Relaxed structures from a DFT study of an adlayer of SiCl on Si-terminated tetragonal MoSi2(112)

They can include metastable forms and reference structures, such as a clean host or a free molecule. Learned potentials proposed many of the starting structures, and made any amorphous part.

A slab (ClMo24Si61), relaxed in rev-vdW-DF2 with the first 48 atoms held:
86
Lattice="12.8556 0 0 -3.222 9.6417 0 0 0 25" pbc="T T F"
Si 3.178 3.18 6
Si 9.606 3.18 6
Si -0.039 6.394 6
Si 6.389 6.394 6
Si 3.172 9.608 6
Si 9.6 9.608 6
Si 5.609 2.397 6.673
Si 12.036 2.397 6.673
Si 2.392 5.611 6.673
Si 8.82 5.611 6.673
Si -0.825 8.825 6.673
Si 5.603 8.825 6.673
Mo 1.581 1.583 7.321
Mo 8.009 1.583 7.321
Mo 4.793 4.797 7.321
Mo 11.22 4.797 7.321
Mo 1.576 8.011 7.321
Mo 8.004 8.011 7.321
Si 3.982 0.769 7.968
Si 10.41 0.769 7.968
Si 0.765 3.983 7.968
Si 7.193 3.983 7.968
Si 3.977 7.197 7.968
Si 10.404 7.197 7.968
Si 3.196 3.199 8.641
Si 9.624 3.199 8.641
Si -0.02 6.413 8.641
Si 6.407 6.413 8.641
Si 3.191 9.627 8.641
Si 9.619 9.627 8.641
Mo 5.597 2.385 9.289
Mo 12.024 2.385 9.289
Mo 2.38 5.599 9.289
Mo 8.808 5.599 9.289
Mo -0.836 8.813 9.289
Mo 5.591 8.813 9.289
Si 1.57 1.571 9.937
Si 7.997 1.571 9.937
Si 4.781 4.785 9.937
Si 11.209 4.785 9.937
Si 1.564 7.999 9.937
Si 7.992 7.999 9.937
Si 4 0.787 10.609
Si 10.428 0.787 10.609
Si 0.784 4.001 10.609
Si 7.212 4.001 10.609
Si 3.995 7.215 10.609
Si 10.423 7.215 10.609
Mo 3.18 3.192 11.272
Mo 9.628 3.195 11.28
Mo -0.027 6.399 11.296
Mo 6.4 6.413 11.28
Mo 3.178 9.618 11.271
Mo 9.609 9.612 11.272
Si 5.606 2.403 11.856
Si 12.038 2.38 11.871
Si 2.386 5.619 11.868
Si 8.814 5.601 11.904
Si -0.841 8.837 11.869
Si 5.614 8.824 11.859
Si 11.261 4.761 12.487
Si 1.586 1.559 12.723
Si 7.988 1.574 12.704
Si 4.777 4.775 12.706
Si 1.604 8.027 12.683
Si 8.001 8.022 12.707
Mo 4.029 0.833 13.173
Mo 10.459 0.818 13.187
Mo 0.806 4.02 13.174
Mo 7.222 4.013 13.159
Mo -2.391 7.205 13.169
Mo 4.008 7.253 13.178
Si 3.192 3.163 13.877
Si 9.58 3.179 13.885
Si 0.011 6.369 13.906
Si 6.289 6.41 13.858
Si 9.657 9.525 13.891
Si 3.155 9.632 13.876
Si 5.525 9.064 14.349
Si -0.476 2.2 14.354
Si 5.705 2.449 14.359
Si 2.627 5.523 14.367
Si 8.53 5.93 14.429
Si -0.526 8.725 14.353
Si 10.752 5.205 14.874
Cl -1.522 4.98 16.869

A slab (ClMo24Si61), relaxed in rev-vdW-DF2 with the first 48 atoms held:
86
Lattice="12.8556 0 0 -3.222 9.6417 0 0 0 25" pbc="T T F"
Si 3.178 3.18 6
Si 9.606 3.18 6
Si -0.039 6.394 6
Si 6.389 6.394 6
Si 3.172 9.608 6
Si 9.6 9.608 6
Si 5.609 2.397 6.673
Si 12.036 2.397 6.673
Si 2.392 5.611 6.673
Si 8.82 5.611 6.673
Si -0.825 8.825 6.673
Si 5.603 8.825 6.673
Mo 1.581 1.583 7.321
Mo 8.009 1.583 7.321
Mo 4.793 4.797 7.321
Mo 11.22 4.797 7.321
Mo 1.576 8.011 7.321
Mo 8.004 8.011 7.321
Si 3.982 0.769 7.968
Si 10.41 0.769 7.968
Si 0.765 3.983 7.968
Si 7.193 3.983 7.968
Si 3.977 7.197 7.968
Si 10.404 7.197 7.968
Si 3.196 3.199 8.641
Si 9.624 3.199 8.641
Si -0.02 6.413 8.641
Si 6.407 6.413 8.641
Si 3.191 9.627 8.641
Si 9.619 9.627 8.641
Mo 5.597 2.385 9.289
Mo 12.024 2.385 9.289
Mo 2.38 5.599 9.289
Mo 8.808 5.599 9.289
Mo -0.836 8.813 9.289
Mo 5.591 8.813 9.289
Si 1.57 1.571 9.937
Si 7.997 1.571 9.937
Si 4.781 4.785 9.937
Si 11.209 4.785 9.937
Si 1.564 7.999 9.937
Si 7.992 7.999 9.937
Si 4 0.787 10.609
Si 10.428 0.787 10.609
Si 0.784 4.001 10.609
Si 7.212 4.001 10.609
Si 3.995 7.215 10.609
Si 10.423 7.215 10.609
Mo 3.187 3.184 11.272
Mo 9.611 3.191 11.271
Mo -0.016 6.409 11.28
Mo 6.391 6.406 11.271
Mo 3.185 9.614 11.297
Mo 9.611 9.627 11.28
Si 5.593 2.409 11.87
Si 12.047 2.396 11.859
Si 2.393 5.594 11.872
Si 8.817 5.617 11.857
Si -0.83 8.814 11.903
Si 5.596 8.833 11.869
Si 1.617 7.975 12.486
Si 1.578 1.593 12.706
Si 8.037 1.6 12.684
Si 4.797 4.774 12.722
Si 11.2 4.787 12.704
Si 7.989 7.988 12.707
Mo 4.04 0.777 13.169
Mo 10.441 0.826 13.179
Mo 0.815 4.031 13.187
Mo 7.241 4.048 13.172
Mo 4.017 7.233 13.175
Mo 10.434 7.226 13.158
Si 3.235 3.099 13.89
Si 9.589 3.204 13.875
Si -0.063 6.391 13.883
Si 6.403 6.377 13.877
Si 3.221 9.581 13.911
Si 9.502 9.625 13.858
Si 5.911 2.295 14.353
Si 11.961 2.633 14.35
Si 2.733 5.413 14.357
Si 8.919 5.66 14.36
Si 5.842 8.735 14.366
Si -1.113 9.141 14.427
Si 1.11 8.418 14.872
Cl 1.663 8.192 16.874

A slab (ClMo24Si61), relaxed in rev-vdW-DF2 with the first 48 atoms held:
86
Lattice="12.8556 0 0 -3.222 9.6417 0 0 0 25" pbc="T T F"
Si 3.178 3.18 6
Si 9.606 3.18 6
Si -0.039 6.394 6
Si 6.389 6.394 6
Si 3.172 9.608 6
Si 9.6 9.608 6
Si 5.609 2.397 6.673
Si 12.036 2.397 6.673
Si 2.392 5.611 6.673
Si 8.82 5.611 6.673
Si -0.825 8.825 6.673
Si 5.603 8.825 6.673
Mo 1.581 1.583 7.321
Mo 8.009 1.583 7.321
Mo 4.793 4.797 7.321
Mo 11.22 4.797 7.321
Mo 1.576 8.011 7.321
Mo 8.004 8.011 7.321
Si 3.982 0.769 7.968
Si 10.41 0.769 7.968
Si 0.765 3.983 7.968
Si 7.193 3.983 7.968
Si 3.977 7.197 7.968
Si 10.404 7.197 7.968
Si 3.196 3.199 8.641
Si 9.624 3.199 8.641
Si -0.02 6.413 8.641
Si 6.407 6.413 8.641
Si 3.191 9.627 8.641
Si 9.619 9.627 8.641
Mo 5.597 2.385 9.289
Mo 12.024 2.385 9.289
Mo 2.38 5.599 9.289
Mo 8.808 5.599 9.289
Mo -0.836 8.813 9.289
Mo 5.591 8.813 9.289
Si 1.57 1.571 9.937
Si 7.997 1.571 9.937
Si 4.781 4.785 9.937
Si 11.209 4.785 9.937
Si 1.564 7.999 9.937
Si 7.992 7.999 9.937
Si 4 0.787 10.609
Si 10.428 0.787 10.609
Si 0.784 4.001 10.609
Si 7.212 4.001 10.609
Si 3.995 7.215 10.609
Si 10.423 7.215 10.609
Mo 3.182 3.194 11.271
Mo 9.623 3.191 11.276
Mo -0.028 6.401 11.256
Mo 6.415 6.394 11.325
Mo 3.176 9.623 11.255
Mo 9.606 9.617 11.268
Si 5.605 2.387 11.829
Si -0.823 8.833 11.843
Si 12.031 2.392 11.854
Si 2.392 5.609 11.855
Si 5.617 8.824 11.858
Si 8.81 5.613 11.968
Si -1.594 4.803 12.605
Si 1.575 1.572 12.718
Si 7.985 1.587 12.697
Si 4.773 4.82 12.723
Si 1.55 8.008 12.714
Si 8.032 8.015 12.73
Mo 4.009 0.805 13.174
Mo 10.452 0.813 13.173
Mo 0.795 4.03 13.181
Mo 7.225 3.977 13.202
Mo -2.378 7.238 13.16
Mo 3.98 7.254 13.151
Si 6.343 0.001 13.846
Si 9.6 3.137 13.869
Si 3.14 3.237 13.867
Si -0.051 6.401 13.857
Si 6.273 6.583 13.899
Si 9.617 9.579 13.871
Si -0.63 2.312 14.336
Si 5.479 2.59 14.276
Si -0.769 8.866 14.322
Si 5.429 9.135 14.348
Si 2.321 5.824 14.353
Si 9.397 5.427 14.56
Si 7.282 5.173 15.406
Cl 6.428 4.998 17.289

A slab (ClMo24Si61), relaxed in rev-vdW-DF2 with the first 48 atoms held:
86
Lattice="12.8556 0 0 -3.222 9.6417 0 0 0 25" pbc="T T F"
Si 3.178 3.18 6
Si 9.606 3.18 6
Si -0.039 6.394 6
Si 6.389 6.394 6
Si 3.172 9.608 6
Si 9.6 9.608 6
Si 5.609 2.397 6.673
Si 12.036 2.397 6.673
Si 2.392 5.611 6.673
Si 8.82 5.611 6.673
Si -0.825 8.825 6.673
Si 5.603 8.825 6.673
Mo 1.581 1.583 7.321
Mo 8.009 1.583 7.321
Mo 4.793 4.797 7.321
Mo 11.22 4.797 7.321
Mo 1.576 8.011 7.321
Mo 8.004 8.011 7.321
Si 3.982 0.769 7.968
Si 10.41 0.769 7.968
Si 0.765 3.983 7.968
Si 7.193 3.983 7.968
Si 3.977 7.197 7.968
Si 10.404 7.197 7.968
Si 3.196 3.199 8.641
Si 9.624 3.199 8.641
Si -0.02 6.413 8.641
Si 6.407 6.413 8.641
Si 3.191 9.627 8.641
Si 9.619 9.627 8.641
Mo 5.597 2.385 9.289
Mo 12.024 2.385 9.289
Mo 2.38 5.599 9.289
Mo 8.808 5.599 9.289
Mo -0.836 8.813 9.289
Mo 5.591 8.813 9.289
Si 1.57 1.571 9.937
Si 7.997 1.571 9.937
Si 4.781 4.785 9.937
Si 11.209 4.785 9.937
Si 1.564 7.999 9.937
Si 7.992 7.999 9.937
Si 4 0.787 10.609
Si 10.428 0.787 10.609
Si 0.784 4.001 10.609
Si 7.212 4.001 10.609
Si 3.995 7.215 10.609
Si 10.423 7.215 10.609
Mo 3.183 3.185 11.249
Mo 9.62 3.186 11.263
Mo -0.03 6.4 11.271
Mo 6.411 6.4 11.298
Mo 3.176 9.627 11.257
Mo 9.613 9.616 11.26
Si 5.607 2.406 11.849
Si 12.041 2.406 11.845
Si -0.822 8.833 11.847
Si 5.566 8.847 11.832
Si 2.4 5.605 11.864
Si 8.805 5.61 11.861
Si 8.072 8.006 12.635
Si 1.603 1.572 12.736
Si 8.022 1.553 12.744
Si 4.786 4.775 12.669
Si 11.234 4.775 12.728
Si 1.591 7.992 12.722
Mo 4.004 7.231 13.133
Mo 4.025 0.807 13.169
Mo 10.47 0.81 13.167
Mo 0.811 4.017 13.183
Mo 7.244 4.007 13.168
Mo -2.409 7.233 13.181
Si 3.241 3.175 13.846
Si 9.646 3.123 13.863
Si -0.005 6.37 13.866
Si 3.223 9.517 13.882
Si 9.652 9.569 13.856
Si 6.263 6.162 14.178
Si 6.034 8.535 14.201
Si 5.908 2.217 14.315
Si -0.574 2.282 14.313
Si 9.067 5.474 14.319
Si -0.599 8.735 14.32
Si 2.508 5.559 14.415
Si 4.414 5.959 15.719
Cl 4.308 7.592 17.093

A slab (Cl4Mo24Si64), relaxed in rev-vdW-DF2 with the first 48 atoms held:
92
Lattice="12.8556 0 0 -3.222 9.6417 0 0 0 25" pbc="T T F"
Si 3.178 3.18 6
Si 9.606 3.18 6
Si -0.039 6.394 6
Si 6.389 6.394 6
Si 3.172 9.608 6
Si 9.6 9.608 6
Si 5.609 2.397 6.673
Si 12.036 2.397 6.673
Si 2.392 5.611 6.673
Si 8.82 5.611 6.673
Si -0.825 8.825 6.673
Si 5.603 8.825 6.673
Mo 1.581 1.583 7.321
Mo 8.009 1.583 7.321
Mo 4.793 4.797 7.321
Mo 11.22 4.797 7.321
Mo 1.576 8.011 7.321
Mo 8.004 8.011 7.321
Si 3.982 0.769 7.968
Si 10.41 0.769 7.968
Si 0.765 3.983 7.968
Si 7.193 3.983 7.968
Si 3.977 7.197 7.968
Si 10.404 7.197 7.968
Si 3.196 3.199 8.641
Si 9.624 3.199 8.641
Si -0.02 6.413 8.641
Si 6.407 6.413 8.641
Si 3.191 9.627 8.641
Si 9.619 9.627 8.641
Mo 5.597 2.385 9.289
Mo 12.024 2.385 9.289
Mo 2.38 5.599 9.289
Mo 8.808 5.599 9.289
Mo -0.836 8.813 9.289
Mo 5.591 8.813 9.289
Si 1.57 1.571 9.937
Si 7.997 1.571 9.937
Si 4.781 4.785 9.937
Si 11.209 4.785 9.937
Si 1.564 7.999 9.937
Si 7.992 7.999 9.937
Si 4 0.787 10.609
Si 10.428 0.787 10.609
Si 0.784 4.001 10.609
Si 7.212 4.001 10.609
Si 3.995 7.215 10.609
Si 10.423 7.215 10.609
Mo 3.183 3.197 11.287
Mo 9.611 3.197 11.287
Mo -0.024 6.401 11.263
Mo 6.404 6.401 11.263
Mo 3.204 9.627 11.32
Mo 9.632 9.627 11.32
Si 5.613 2.384 11.863
Si 12.041 2.383 11.863
Si 2.374 5.618 11.896
Si 8.802 5.618 11.896
Si -0.833 8.79 11.972
Si 5.595 8.79 11.972
Si 1.604 1.627 12.612
Si 8.032 1.627 12.612
Si 1.55 7.985 12.611
Si 7.978 7.985 12.611
Si 4.767 4.796 12.661
Si 11.195 4.796 12.661
Mo 3.958 7.174 13.126
Mo 10.386 7.174 13.126
Mo 4.076 0.831 13.21
Mo 10.504 0.831 13.21
Mo 0.783 4.033 13.175
Mo 7.21 4.033 13.175
Si 3.198 3.165 13.861
Si 9.626 3.166 13.861
Si -0.16 6.379 13.86
Si 6.268 6.378 13.859
Si -3.147 9.549 13.908
Si 3.28 9.548 13.908
Si -0.801 2.572 14.349
Si 5.626 2.572 14.349
Si 2.545 5.397 14.484
Si 8.973 5.398 14.484
Si 2.254 0.39 14.928
Si 8.682 0.387 14.927
Si 0.698 8.368 15.007
Si 7.127 8.367 15.006
Si 2.853 7.468 15.47
Si 9.283 7.468 15.47
Cl 2.062 1.513 16.696
Cl 8.489 1.511 16.695
Cl -2.571 7.716 17.273
Cl 3.854 7.717 17.273

A slab (Cl4Mo24Si64), relaxed in rev-vdW-DF2 with the first 48 atoms held:
92
Lattice="12.8556 0 0 -3.222 9.6417 0 0 0 25" pbc="T T F"
Si 3.178 3.18 6
Si 9.606 3.18 6
Si -0.039 6.394 6
Si 6.389 6.394 6
Si 3.172 9.608 6
Si 9.6 9.608 6
Si 5.609 2.397 6.673
Si 12.036 2.397 6.673
Si 2.392 5.611 6.673
Si 8.82 5.611 6.673
Si -0.825 8.825 6.673
Si 5.603 8.825 6.673
Mo 1.581 1.583 7.321
Mo 8.009 1.583 7.321
Mo 4.793 4.797 7.321
Mo 11.22 4.797 7.321
Mo 1.576 8.011 7.321
Mo 8.004 8.011 7.321
Si 3.982 0.769 7.968
Si 10.41 0.769 7.968
Si 0.765 3.983 7.968
Si 7.193 3.983 7.968
Si 3.977 7.197 7.968
Si 10.404 7.197 7.968
Si 3.196 3.199 8.641
Si 9.624 3.199 8.641
Si -0.02 6.413 8.641
Si 6.407 6.413 8.641
Si 3.191 9.627 8.641
Si 9.619 9.627 8.641
Mo 5.597 2.385 9.289
Mo 12.024 2.385 9.289
Mo 2.38 5.599 9.289
Mo 8.808 5.599 9.289
Mo -0.836 8.813 9.289
Mo 5.591 8.813 9.289
Si 1.57 1.571 9.937
Si 7.997 1.571 9.937
Si 4.781 4.785 9.937
Si 11.209 4.785 9.937
Si 1.564 7.999 9.937
Si 7.992 7.999 9.937
Si 4 0.787 10.609
Si 10.428 0.787 10.609
Si 0.784 4.001 10.609
Si 7.212 4.001 10.609
Si 3.995 7.215 10.609
Si 10.423 7.215 10.609
Mo 3.19 3.191 11.276
Mo 9.625 3.193 11.313
Mo -0.035 6.409 11.279
Mo 6.396 6.403 11.293
Mo 3.183 9.623 11.279
Mo 9.616 9.612 11.295
Si 12.031 2.384 11.916
Si 2.394 5.589 11.881
Si 8.807 5.588 11.902
Si -0.834 8.812 11.877
Si 5.599 8.829 11.902
Si 5.588 2.385 11.971
Si 11.23 4.836 12.504
Si 8.016 1.544 12.603
Si 1.585 1.577 12.645
Si 4.749 4.814 12.615
Si 1.569 8.021 12.643
Si 7.991 8.009 12.643
Mo 3.97 0.772 13.191
Mo 10.465 0.79 13.178
Mo 0.791 4.051 13.177
Mo -2.411 7.215 13.175
Mo 4.011 7.243 13.156
Mo 7.268 4.011 13.28
Si 6.407 6.373 13.846
Si 3.149 9.58 13.841
Si 3.139 3.172 13.878
Si 9.676 3.176 13.888
Si -0.058 6.43 13.873
Si 9.567 9.471 13.894
Si 8.759 5.863 14.449
Si 2.262 5.973 14.396
Si -0.79 8.864 14.415
Si -0.348 2.069 14.452
Si 5.76 8.592 14.491
Si 5.316 3.947 14.945
Si -1.155 4.168 14.947
Si 7.329 1.993 15.024
Si 4.963 1.639 15.329
Si 9.372 0.956 15.51
Cl 5.116 5.108 16.692
Cl -1.298 4.973 16.86
Cl 4.38 1.028 17.235
Cl 10.348 1.226 17.32

A slab (Cl4Mo24Si64), relaxed in rev-vdW-DF2 with the first 48 atoms held:
92
Lattice="12.8556 0 0 -3.222 9.6417 0 0 0 25" pbc="T T F"
Si 3.178 3.18 6
Si 9.606 3.18 6
Si -0.039 6.394 6
Si 6.389 6.394 6
Si 3.172 9.608 6
Si 9.6 9.608 6
Si 5.609 2.397 6.673
Si 12.036 2.397 6.673
Si 2.392 5.611 6.673
Si 8.82 5.611 6.673
Si -0.825 8.825 6.673
Si 5.603 8.825 6.673
Mo 1.581 1.583 7.321
Mo 8.009 1.583 7.321
Mo 4.793 4.797 7.321
Mo 11.22 4.797 7.321
Mo 1.576 8.011 7.321
Mo 8.004 8.011 7.321
Si 3.982 0.769 7.968
Si 10.41 0.769 7.968
Si 0.765 3.983 7.968
Si 7.193 3.983 7.968
Si 3.977 7.197 7.968
Si 10.404 7.197 7.968
Si 3.196 3.199 8.641
Si 9.624 3.199 8.641
Si -0.02 6.413 8.641
Si 6.407 6.413 8.641
Si 3.191 9.627 8.641
Si 9.619 9.627 8.641
Mo 5.597 2.385 9.289
Mo 12.024 2.385 9.289
Mo 2.38 5.599 9.289
Mo 8.808 5.599 9.289
Mo -0.836 8.813 9.289
Mo 5.591 8.813 9.289
Si 1.57 1.571 9.937
Si 7.997 1.571 9.937
Si 4.781 4.785 9.937
Si 11.209 4.785 9.937
Si 1.564 7.999 9.937
Si 7.992 7.999 9.937
Si 4 0.787 10.609
Si 10.428 0.787 10.609
Si 0.784 4.001 10.609
Si 7.212 4.001 10.609
Si 3.995 7.215 10.609
Si 10.423 7.215 10.609
Mo 3.181 3.187 11.289
Mo 9.629 3.207 11.323
Mo -0.015 6.402 11.342
Mo 6.403 6.397 11.263
Mo 3.173 9.624 11.261
Mo 9.604 9.614 11.276
Si 5.601 2.39 11.857
Si 12.017 2.401 11.86
Si 2.368 5.617 11.921
Si 8.817 5.599 11.906
Si -0.814 8.806 11.86
Si 5.606 8.822 11.852
Si 4.808 4.787 12.618
Si 11.221 4.796 12.634
Si 1.569 1.583 12.658
Si 7.982 1.563 12.693
Si 1.611 8.046 12.665
Si 7.974 7.995 12.68
Mo 4.024 7.251 13.132
Mo 4.025 0.826 13.176
Mo 10.431 0.791 13.162
Mo 0.79 3.978 13.229
Mo 7.21 4.006 13.167
Mo -2.4 7.248 13.208
Si 9.534 3.138 13.932
Si 3.185 3.154 13.889
Si 6.246 6.417 13.853
Si 9.56 9.546 13.875
Si 3.157 9.602 13.869
Si -0.136 6.339 13.955
Si -0.688 2.208 14.331
Si -0.929 9.141 14.322
Si 5.749 2.379 14.367
Si 2.807 5.464 14.418
Si 8.431 5.934 14.415
Si 5.518 9.01 14.357
Si 10.347 6.346 15.594
Si 0.289 3.959 15.791
Si 10.752 4.062 15.861
Si 1.167 6.15 15.928
Cl 1.198 2.612 17.14
Cl -2.381 7.565 17.28
Cl 1.488 7.668 17.326
Cl 9.818 3.214 17.513

A slab (Cl4Mo24Si64), relaxed in rev-vdW-DF2 with the first 48 atoms held:
92
Lattice="12.8556 0 0 -3.222 9.6417 0 0 0 25" pbc="T T F"
Si 3.178 3.18 6
Si 9.606 3.18 6
Si -0.039 6.394 6
Si 6.389 6.394 6
Si 3.172 9.608 6
Si 9.6 9.608 6
Si 5.609 2.397 6.673
Si 12.036 2.397 6.673
Si 2.392 5.611 6.673
Si 8.82 5.611 6.673
Si -0.825 8.825 6.673
Si 5.603 8.825 6.673
Mo 1.581 1.583 7.321
Mo 8.009 1.583 7.321
Mo 4.793 4.797 7.321
Mo 11.22 4.797 7.321
Mo 1.576 8.011 7.321
Mo 8.004 8.011 7.321
Si 3.982 0.769 7.968
Si 10.41 0.769 7.968
Si 0.765 3.983 7.968
Si 7.193 3.983 7.968
Si 3.977 7.197 7.968
Si 10.404 7.197 7.968
Si 3.196 3.199 8.641
Si 9.624 3.199 8.641
Si -0.02 6.413 8.641
Si 6.407 6.413 8.641
Si 3.191 9.627 8.641
Si 9.619 9.627 8.641
Mo 5.597 2.385 9.289
Mo 12.024 2.385 9.289
Mo 2.38 5.599 9.289
Mo 8.808 5.599 9.289
Mo -0.836 8.813 9.289
Mo 5.591 8.813 9.289
Si 1.57 1.571 9.937
Si 7.997 1.571 9.937
Si 4.781 4.785 9.937
Si 11.209 4.785 9.937
Si 1.564 7.999 9.937
Si 7.992 7.999 9.937
Si 4 0.787 10.609
Si 10.428 0.787 10.609
Si 0.784 4.001 10.609
Si 7.212 4.001 10.609
Si 3.995 7.215 10.609
Si 10.423 7.215 10.609
Mo 3.185 3.189 11.292
Mo 9.61 3.195 11.278
Mo -0.028 6.409 11.279
Mo 6.405 6.399 11.294
Mo 3.192 9.621 11.314
Mo 9.613 9.62 11.277
Si 5.596 2.374 11.904
Si 12.039 2.375 11.88
Si 2.387 5.615 11.902
Si 8.81 5.598 11.879
Si 5.599 8.812 11.916
Si -0.845 8.812 11.972
Si 8.019 1.623 12.505
Si 1.539 1.6 12.614
Si 4.78 4.794 12.641
Si 11.213 4.807 12.644
Si 1.583 7.971 12.603
Si 8.008 8.004 12.645
Mo 10.435 0.839 13.177
Mo 0.8 4.027 13.157
Mo 7.234 4.001 13.175
Mo 4.033 7.217 13.177
Mo 10.392 7.199 13.19
Mo 4.057 0.797 13.279
Si 3.196 3.156 13.845
Si -0.061 6.365 13.842
Si 9.588 3.219 13.87
Si 6.358 6.256 13.893
Si 3.242 9.602 13.89
Si 9.562 9.599 13.878
Si 11.907 2.754 14.396
Si 8.856 5.646 14.422
Si 5.549 2.648 14.45
Si 2.551 5.377 14.489
Si 6.075 8.495 14.451
Si 2.109 0.725 14.946
Si 8.49 0.95 14.948
Si 0.896 8.421 15.023
Si -1.47 8.058 15.329
Si 2.939 7.382 15.508
Cl 1.914 1.882 16.696
Cl 8.353 1.762 16.857
Cl -2.041 7.443 17.236
Cl 3.915 7.641 17.32

A slab (Cl6Mo24Si66), relaxed in rev-vdW-DF2 with the first 48 atoms held:
96
Lattice="12.8556 0 0 -3.222 9.6417 0 0 0 25" pbc="T T F"
Si 3.178 3.18 6
Si 9.606 3.18 6
Si -0.039 6.394 6
Si 6.389 6.394 6
Si 3.172 9.608 6
Si 9.6 9.608 6
Si 5.609 2.397 6.673
Si 12.036 2.397 6.673
Si 2.392 5.611 6.673
Si 8.82 5.611 6.673
Si -0.825 8.825 6.673
Si 5.603 8.825 6.673
Mo 1.581 1.583 7.321
Mo 8.009 1.583 7.321
Mo 4.793 4.797 7.321
Mo 11.22 4.797 7.321
Mo 1.576 8.011 7.321
Mo 8.004 8.011 7.321
Si 3.982 0.769 7.968
Si 10.41 0.769 7.968
Si 0.765 3.983 7.968
Si 7.193 3.983 7.968
Si 3.977 7.197 7.968
Si 10.404 7.197 7.968
Si 3.196 3.199 8.641
Si 9.624 3.199 8.641
Si -0.02 6.413 8.641
Si 6.407 6.413 8.641
Si 3.191 9.627 8.641
Si 9.619 9.627 8.641
Mo 5.597 2.385 9.289
Mo 12.024 2.385 9.289
Mo 2.38 5.599 9.289
Mo 8.808 5.599 9.289
Mo -0.836 8.813 9.289
Mo 5.591 8.813 9.289
Si 1.57 1.571 9.937
Si 7.997 1.571 9.937
Si 4.781 4.785 9.937
Si 11.209 4.785 9.937
Si 1.564 7.999 9.937
Si 7.992 7.999 9.937
Si 4 0.787 10.609
Si 10.428 0.787 10.609
Si 0.784 4.001 10.609
Si 7.212 4.001 10.609
Si 3.995 7.215 10.609
Si 10.423 7.215 10.609
Mo 3.191 3.18 11.252
Mo 9.622 3.186 11.256
Mo -0.026 6.424 11.324
Mo 6.4 6.427 11.35
Mo 3.186 9.623 11.296
Mo 9.607 9.608 11.305
Si 5.593 2.402 11.882
Si 12.025 2.379 11.867
Si 8.811 5.612 11.915
Si -0.803 8.806 11.879
Si 5.606 8.832 11.865
Si 2.379 5.587 11.978
Si 4.803 4.774 12.498
Si 1.54 1.584 12.648
Si 11.215 4.763 12.618
Si 7.985 1.599 12.66
Si 8.049 8.028 12.693
Si 1.591 8.08 12.655
Mo 0.768 3.946 13.113
Mo 7.194 3.998 13.102
Mo 4.035 0.838 13.19
Mo 10.428 0.833 13.221
Mo -2.408 7.208 13.206
Mo 4.004 7.226 13.234
Si 3.134 3.173 13.8
Si 9.518 3.159 13.826
Si 0.116 6.295 13.87
Si 6.347 6.397 13.939
Si 3.181 9.626 13.902
Si 9.485 9.599 13.95
Si 5.595 8.963 14.343
Si -1.059 9.318 14.319
Si 5.861 2.325 14.49
Si 11.867 2.74 14.499
Si 9.11 5.467 14.495
Si 4.228 5.113 14.864
Si 2.266 6.617 15.09
Si -1.658 6.356 15.511
Si 1.428 4.359 15.563
Si 7.383 5.777 15.983
Si 5.85 3.999 16.244
Si -0.814 4.274 16.329
Cl 2.36 2.92 16.847
Cl 2.266 7.874 16.776
Cl -1.51 7.744 17.08
Cl 7.385 7.187 17.525
Cl 5.514 3.609 18.264
Cl 11.369 3.992 18.275

A slab (Cl6Mo24Si66), relaxed in rev-vdW-DF2 with the first 48 atoms held:
96
Lattice="12.8556 0 0 -3.222 9.6417 0 0 0 25" pbc="T T F"
Si 3.178 3.18 6
Si 9.606 3.18 6
Si -0.039 6.394 6
Si 6.389 6.394 6
Si 3.172 9.608 6
Si 9.6 9.608 6
Si 5.609 2.397 6.673
Si 12.036 2.397 6.673
Si 2.392 5.611 6.673
Si 8.82 5.611 6.673
Si -0.825 8.825 6.673
Si 5.603 8.825 6.673
Mo 1.581 1.583 7.321
Mo 8.009 1.583 7.321
Mo 4.793 4.797 7.321
Mo 11.22 4.797 7.321
Mo 1.576 8.011 7.321
Mo 8.004 8.011 7.321
Si 3.982 0.769 7.968
Si 10.41 0.769 7.968
Si 0.765 3.983 7.968
Si 7.193 3.983 7.968
Si 3.977 7.197 7.968
Si 10.404 7.197 7.968
Si 3.196 3.199 8.641
Si 9.624 3.199 8.641
Si -0.02 6.413 8.641
Si 6.407 6.413 8.641
Si 3.191 9.627 8.641
Si 9.619 9.627 8.641
Mo 5.597 2.385 9.289
Mo 12.024 2.385 9.289
Mo 2.38 5.599 9.289
Mo 8.808 5.599 9.289
Mo -0.836 8.813 9.289
Mo 5.591 8.813 9.289
Si 1.57 1.571 9.937
Si 7.997 1.571 9.937
Si 4.781 4.785 9.937
Si 11.209 4.785 9.937
Si 1.564 7.999 9.937
Si 7.992 7.999 9.937
Si 4 0.787 10.609
Si 10.428 0.787 10.609
Si 0.784 4.001 10.609
Si 7.212 4.001 10.609
Si 3.995 7.215 10.609
Si 10.423 7.215 10.609
Mo 6.415 0.001 11.309
Mo 3.198 3.175 11.265
Mo 9.596 3.195 11.274
Mo -0.02 6.42 11.294
Mo 6.406 6.399 11.32
Mo 9.601 9.615 11.303
Si 5.588 2.401 11.916
Si 12.026 2.38 11.888
Si 8.829 5.609 11.906
Si -0.823 8.803 11.865
Si 2.359 5.593 11.972
Si 5.594 8.803 11.982
Si 8.001 1.629 12.486
Si 4.779 4.788 12.508
Si 11.219 4.783 12.632
Si 1.571 8.049 12.598
Si 1.527 1.582 12.68
Si 8.046 8.045 12.697
Mo 0.767 3.966 13.127
Mo 4.045 0.819 13.197
Mo 10.388 0.841 13.218
Mo 7.196 4 13.23
Mo -2.385 7.219 13.189
Mo 3.986 7.198 13.209
Si 3.113 3.189 13.812
Si 9.57 3.267 13.842
Si -0.028 6.333 13.867
Si 6.418 6.365 13.875
Si 3.233 9.53 13.903
Si 12.713 0 13.963
Si -1.038 9.253 14.315
Si 5.645 2.245 14.537
Si 11.882 2.733 14.517
Si 8.743 5.76 14.498
Si 5.885 8.51 14.695
Si 8.461 1.061 14.941
Si 4.049 5.236 14.905
Si 2.138 6.796 15.032
Si 6.038 4.231 15.621
Si 1.373 4.46 15.569
Si 10.729 6.173 15.588
Si -0.867 4.274 16.348
Cl 2.091 8.011 16.752
Cl 8.456 1.81 16.874
Cl 2.371 3.073 16.888
Cl -2.027 7.591 17.139
Cl 6.897 4.784 17.418
Cl 11.448 3.921 18.32
